Relaxed crystal structures

ScUHf2N4 (R3m), relaxed in r2SCAN:
{"group": "R3m", "cell": {"a": 3.22, "c": 32.817}, "sites": [["Sc", "3a", 0, 0, 0], ["U", "3a", 0, 0, 0.2481], ["Hf", "3a", 0, 0, 0.4947], ["Hf", "3a", 0, 0, 0.7464], ["N", "3a", 0, 0, 0.1199], ["N", "3a", 0, 0, 0.3759], ["N", "3a", 0, 0, 0.6293], ["N", "3a", 0, 0, 0.8636]]}

ScHfIr6 (P4/mmm), relaxed in r2SCAN:
{"group": "P4/mmm", "cell": {"a": 3.936, "c": 7.842}, "sites": [["Sc", "1a", 0, 0, 0], ["Hf", "1b", 0, 0, 0.5], ["Ir", "1c", 0.5, 0.5, 0], ["Ir", "1d", 0.5, 0.5, 0.5], ["Ir", "4i", 0, 0.5, 0.2496]]}

ScHfIr8 (P4/m), relaxed in r2SCAN:
{"group": "P4/m", "cell": {"a": 6.209, "c": 3.931}, "sites": [["Sc", "1a", 0, 0, 0], ["Hf", "1d", 0.5, 0.5, 0.5], ["Ir", "4j", 0.1892, 0.4003, 0], ["Ir", "4k", 0.6886, 0.8992, 0.5]]}

ScHfIr8 (Amm2), no spin, relaxed in r2SCAN:
{"group": "Amm2", "cell": {"a": 3.892, "b": 3.903, "c": 19.774}, "sites": [["Sc", "2a", 0, 0, 0], ["Hf", "2a", 0, 0, 0.1955], ["Ir", "2a", 0, 0, 0.3957], ["Ir", "2a", 0, 0, 0.598], ["Ir", "2a", 0, 0, 0.8014], ["Ir", "2b", 0.5, 0, 0.098], ["Ir", "2b", 0.5, 0, 0.301], ["Ir", "2b", 0.5, 0, 0.4976], ["Ir", "2b", 0.5, 0, 0.6992], ["Ir", "2b", 0.5, 0, 0.8949]]}

ScHfOs2Ir6 (Amm2), relaxed in r2SCAN:
{"group": "Amm2", "cell": {"a": 3.884, "b": 3.891, "c": 19.959}, "sites": [["Sc", "2a", 0, 0, 0], ["Hf", "2a", 0, 0, 0.1927], ["Ir", "2a", 0, 0, 0.3915], ["Ir", "2a", 0, 0, 0.5971], ["Os", "2a", 0, 0, 0.8039], ["Ir", "2b", 0.5, 0, 0.0971], ["Os", "2b", 0.5, 0, 0.3032], ["Ir", "2b", 0.5, 0, 0.4978], ["Ir", "2b", 0.5, 0, 0.6988], ["Ir", "2b", 0.5, 0, 0.8925]]}

ScHfOs2Ir6 (Amm2), no spin, relaxed in r2SCAN:
{"group": "Amm2", "cell": {"a": 3.911, "b": 3.914, "c": 19.627}, "sites": [["Sc", "2a", 0, 0, 0], ["Hf", "2a", 0, 0, 0.1957], ["Ir", "2a", 0, 0, 0.3965], ["Ir", "2a", 0, 0, 0.5976], ["Ir", "2a", 0, 0, 0.8016], ["Ir", "2b", 0.5, 0, 0.0976], ["Ir", "2b", 0.5, 0, 0.3001], ["Os", "2b", 0.5, 0, 0.4985], ["Os", "2b", 0.5, 0, 0.6989], ["Ir", "2b", 0.5, 0, 0.8966]]}

ScHfW6N2 (P4mm), relaxed in r2SCAN:
{"group": "P4mm", "cell": {"a": 3.192, "c": 14.006}, "sites": [["Sc", "1a", 0, 0, 0], ["N", "1b", 0.5, 0.5, 0.0038], ["Hf", "1b", 0.5, 0.5, 0.1637], ["N", "1a", 0, 0, 0.1536], ["W", "1a", 0, 0, 0.3068], ["W", "1b", 0.5, 0.5, 0.4101], ["W", "1a", 0, 0, 0.5264], ["W", "1b", 0.5, 0.5, 0.6356], ["W", "1a", 0, 0, 0.7521], ["W", "1b", 0.5, 0.5, 0.8547]]}

ScHfReIr7 (Amm2), relaxed in r2SCAN:
{"group": "Amm2", "cell": {"a": 3.887, "b": 3.908, "c": 19.918}, "sites": [["Sc", "2a", 0, 0, 0], ["Hf", "2a", 0, 0, 0.1915], ["Ir", "2a", 0, 0, 0.3923], ["Ir", "2a", 0, 0, 0.5963], ["Re", "2a", 0, 0, 0.8058], ["Ir", "2b", 0.5, 0, 0.0968], ["Ir", "2b", 0.5, 0, 0.3006], ["Ir", "2b", 0.5, 0, 0.4965], ["Ir", "2b", 0.5, 0, 0.6985], ["Ir", "2b", 0.5, 0, 0.8927]]}

ScHfIr6B2 (P4/mmm), relaxed in r2SCAN:
{"group": "P4/mmm", "cell": {"a": 4.125, "c": 8.27}, "sites": [["Sc", "1a", 0, 0, 0], ["Hf", "1b", 0, 0, 0.5], ["Ir", "1c", 0.5, 0.5, 0], ["Ir", "1d", 0.5, 0.5, 0.5], ["Ir", "4i", 0, 0.5, 0.2562], ["B", "2h", 0.5, 0.5, 0.2468]]}

ScHfIr8 (Amm2), relaxed in r2SCAN:
{"group": "Amm2", "cell": {"a": 3.892, "b": 3.903, "c": 19.774}, "sites": [["Sc", "2a", 0, 0, 0], ["Hf", "2a", 0, 0, 0.1955], ["Ir", "2a", 0, 0, 0.3957], ["Ir", "2a", 0, 0, 0.598], ["Ir", "2a", 0, 0, 0.8014], ["Ir", "2b", 0.5, 0, 0.098], ["Ir", "2b", 0.5, 0, 0.301], ["Ir", "2b", 0.5, 0, 0.4976], ["Ir", "2b", 0.5, 0, 0.6992], ["Ir", "2b", 0.5, 0, 0.8949]]}
